Relaxed crystal structures

YbPd2Ge2 (I4/mmm), relaxed in r2SCAN:
{"group": "I4/mmm", "cell": {"a": 4.261, "c": 10.111}, "sites": [["Yb", "2a", 0, 0, 0], ["Pd", "4d", 0, 0.5, 0.25], ["Ge", "4e", 0, 0, 0.3789]]}

LiNiRhGe (F-43m), relaxed in r2SCAN:
{"group": "F-43m", "cell": {"a": 5.752}, "sites": [["Ge", "4a", 0, 0, 0], ["Li", "4b", 0.5, 0.5, 0.5], ["Ni", "4c", 0.25, 0.25, 0.25], ["Rh", "4d", 0.75, 0.75, 0.75]]}

LiNiIrGe (F-43m), relaxed in r2SCAN:
{"group": "F-43m", "cell": {"a": 5.775}, "sites": [["Ge", "4a", 0, 0, 0], ["Li", "4b", 0.5, 0.5, 0.5], ["Ni", "4c", 0.25, 0.25, 0.25], ["Ir", "4d", 0.75, 0.75, 0.75]]}

LiRhPtGe (F-43m), relaxed in r2SCAN:
{"group": "F-43m", "cell": {"a": 5.935}, "sites": [["Ge", "4a", 0, 0, 0], ["Li", "4b", 0.5, 0.5, 0.5], ["Pt", "4c", 0.25, 0.25, 0.25], ["Rh", "4d", 0.75, 0.75, 0.75]]}

LiRh4AlGe2 (P4/mmm), relaxed in r2SCAN:
{"group": "P4/mmm", "cell": {"a": 4.2, "c": 5.927}, "sites": [["Li", "1a", 0, 0, 0], ["Ge", "1c", 0.5, 0.5, 0], ["Al", "1d", 0.5, 0.5, 0.5], ["Ge", "1b", 0, 0, 0.5], ["Rh", "4i", 0, 0.5, 0.2542]]}

LiRh4AlGe2 (R-3m), relaxed in r2SCAN:
{"group": "R-3m", "cell": {"a": 4.192, "c": 20.681}, "sites": [["Li", "3a", 0, 0, 0], ["Al", "3b", 0, 0, 0.5], ["Ge", "6c", 0, 0, 0.255], ["Rh", "6c", 0, 0, 0.1277], ["Rh", "6c", 0, 0, 0.3779]]}

ZrCo2Ge2 (I4/mmm), relaxed in r2SCAN:
{"group": "I4/mmm", "cell": {"a": 3.811, "c": 9.961}, "sites": [["Zr", "2a", 0, 0, 0], ["Co", "4d", 0, 0.5, 0.25], ["Ge", "4e", 0, 0, 0.3777]]}

LiRhPdGe (F-43m), relaxed in r2SCAN:
{"group": "F-43m", "cell": {"a": 5.93}, "sites": [["Ge", "4a", 0, 0, 0], ["Li", "4b", 0.5, 0.5, 0.5], ["Pd", "4c", 0.25, 0.25, 0.25], ["Rh", "4d", 0.75, 0.75, 0.75]]}
